Relaxed structures: Fm-3m CaS(100) on F-43m SiGe(110)

4 cells of CaS(100) on 3 of SiGe(110), with [011] along [1-10]; the film is strained by +3.2% and −2.7% in the plane and +0.1% along its normal. The learned potential PET-MAD placed the film on the substrate, for up to three pairs of terminations. DFT then relaxed up to 6 Å on each side of the interface, with the rest of the substrate held and the rest of the film rigid, and the same atoms of each slab alone.

The interface (28 Ca, 36 Ge, 6 H, 28 S and 36 Si atoms), relaxed in r2SCAN+rVV10:
134
Lattice="3.9106 0 0 0 16.5915 0 0 0 56" pbc="T T F"
H 0.014 0.519 6.731
H 1.962 3.64 6.701
H 0.014 6.05 6.731
H 1.962 9.171 6.701
H 0.014 11.581 6.731
H 1.962 14.701 6.701
Si 0.007 1.399 7.939
Si 0.007 6.929 7.939
Si 0.007 12.46 7.939
Ge 1.963 2.748 7.954
Ge 1.963 8.278 7.954
Ge 1.963 13.809 7.954
Ge 0.007 0.002 9.874
Si 1.961 4.153 9.873
Ge 0.007 5.533 9.874
Si 1.961 9.684 9.873
Ge 0.007 11.063 9.874
Si 1.961 15.214 9.873
Si 0.003 1.384 11.826
Ge 1.959 2.767 11.828
Si 0.003 6.914 11.826
Ge 1.959 8.297 11.828
Si 0.003 12.445 11.826
Ge 1.959 13.828 11.828
Ge 0 0 13.782
Si 1.955 4.148 13.782
Ge 0 5.53 13.782
Si 1.955 9.678 13.782
Ge 0 11.061 13.782
Si 1.955 15.209 13.782
Si 0 1.383 15.737
Ge 1.955 2.765 15.737
Si 0 6.913 15.737
Ge 1.955 8.296 15.737
Si 0 12.444 15.737
Ge 1.955 13.826 15.737
Ge 0 0 17.693
Si 1.955 4.148 17.693
Ge 0 5.53 17.693
Si 1.955 9.678 17.693
Ge 0 11.061 17.693
Si 1.955 15.209 17.693
Si 0 1.383 19.648
Ge 1.955 2.765 19.648
Si 0 6.913 19.648
Ge 1.955 8.296 19.648
Si 0 12.444 19.648
Ge 1.955 13.826 19.648
Ge 0 0 21.603
Si 1.955 4.148 21.603
Ge 0 5.53 21.603
Si 1.955 9.678 21.603
Ge 0 11.061 21.603
Si 1.955 15.209 21.603
Si 0 1.383 23.559
Ge 1.955 2.765 23.559
Si 0 6.913 23.559
Ge 1.955 8.296 23.559
Si 0 12.444 23.559
Ge 1.955 13.826 23.559
Si 1.954 4.155 25.517
Ge 3.909 5.553 25.532
Ge 3.909 11.023 25.468
Si 1.954 15.216 25.536
Ge 3.909 16.587 25.491
Si 1.954 9.642 25.579
Si 3.908 12.458 27.339
Si 3.908 1.312 27.473
Ge 1.953 2.69 27.456
Si 3.909 6.925 27.503
Ge 1.953 13.803 27.487
Ge 1.953 8.321 27.663
Si 1.952 4.493 28.962
Ge 3.908 11.336 29.367
Si 1.951 15.243 29.433
Ge 3.907 0.064 29.478
Si 1.952 10.006 29.486
Ge 3.907 5.706 29.606
S 1.949 14.319 31.677
S 1.95 9.767 31.846
Ca 3.904 12.212 32.04
Ca 3.905 7.659 32.117
Ca 3.905 3.811 32.315
Ca 3.904 16.5 32.29
S 1.949 1.838 32.409
S 1.95 5.79 32.493
S 3.904 12.119 34.899
Ca 1.949 9.981 35.003
Ca 1.948 1.788 35.121
Ca 1.948 5.873 35.146
S 3.904 8.013 35.055
Ca 1.948 14.204 35.081
S 3.904 16.192 35.09
S 3.904 3.81 35.175
S 1.948 1.738 37.915
Ca 3.904 3.812 37.915
S 1.948 5.886 37.915
Ca 3.904 7.959 37.915
S 1.948 10.033 37.915
Ca 3.904 12.107 37.915
S 1.948 14.181 37.915
Ca 3.904 16.255 37.915
Ca 1.948 1.738 40.76
S 3.904 3.812 40.76
Ca 1.948 5.886 40.76
S 3.904 7.959 40.76
Ca 1.948 10.033 40.76
S 3.904 12.107 40.76
Ca 1.948 14.181 40.76
S 3.904 16.255 40.76
S 1.948 1.738 43.604
Ca 3.904 3.812 43.604
S 1.948 5.886 43.604
Ca 3.904 7.959 43.604
S 1.948 10.033 43.604
Ca 3.904 12.107 43.604
S 1.948 14.181 43.604
Ca 3.904 16.255 43.604
S 3.905 3.811 46.422
S 3.905 7.959 46.422
S 3.905 12.107 46.422
S 3.905 16.254 46.422
Ca 1.951 1.737 46.458
Ca 1.951 5.885 46.458
Ca 1.951 10.033 46.458
Ca 1.951 14.18 46.458
Ca 3.908 3.809 49.209
Ca 3.908 7.957 49.209
Ca 3.908 12.104 49.209
Ca 3.908 16.252 49.209
S 1.952 1.736 49.293
S 1.952 5.883 49.293
S 1.952 10.031 49.293
S 1.952 14.179 49.293

The strained slab of Fm-3m CaS(100) alone (28 Ca and 28 S atoms), relaxed in r2SCAN+rVV10:
56
Lattice="3.9106 0 0 0 16.5915 0 0 0 30.24" pbc="T T F"
S 1.946 1.732 6.585
S 1.946 5.88 6.585
S 1.946 10.028 6.586
S 1.946 14.176 6.585
Ca 3.901 3.806 6.68
Ca 3.902 7.954 6.68
Ca 3.902 12.102 6.68
Ca 3.902 16.25 6.68
Ca 1.945 1.733 9.43
Ca 1.945 5.881 9.43
Ca 1.945 10.029 9.43
Ca 1.945 14.177 9.43
S 3.901 3.807 9.452
S 3.901 7.955 9.452
S 3.901 12.103 9.452
S 3.901 16.251 9.452
S 1.945 1.734 12.276
Ca 3.9 3.808 12.276
S 1.945 5.882 12.276
Ca 3.9 7.956 12.276
S 1.945 10.03 12.276
Ca 3.9 12.104 12.276
S 1.945 14.178 12.276
Ca 3.9 16.252 12.276
Ca 1.945 1.734 15.121
S 3.9 3.808 15.121
Ca 1.945 5.882 15.121
S 3.9 7.956 15.121
Ca 1.945 10.03 15.121
S 3.9 12.104 15.121
Ca 1.945 14.178 15.121
S 3.9 16.252 15.121
S 1.945 1.734 17.966
Ca 3.9 3.808 17.966
S 1.945 5.882 17.966
Ca 3.9 7.956 17.966
S 1.945 10.03 17.966
Ca 3.9 12.104 17.966
S 1.945 14.178 17.966
Ca 3.9 16.252 17.966
Ca 1.947 1.734 20.819
S 3.901 3.807 20.783
Ca 1.947 5.881 20.819
S 3.901 7.955 20.783
Ca 1.947 10.029 20.819
S 3.901 12.103 20.783
Ca 1.947 14.177 20.819
S 3.901 16.251 20.783
Ca 3.904 3.805 23.571
Ca 3.904 7.953 23.571
Ca 3.904 12.101 23.571
Ca 3.904 16.249 23.571
S 1.948 1.732 23.654
S 1.948 5.88 23.654
S 1.948 10.028 23.654
S 1.948 14.176 23.654
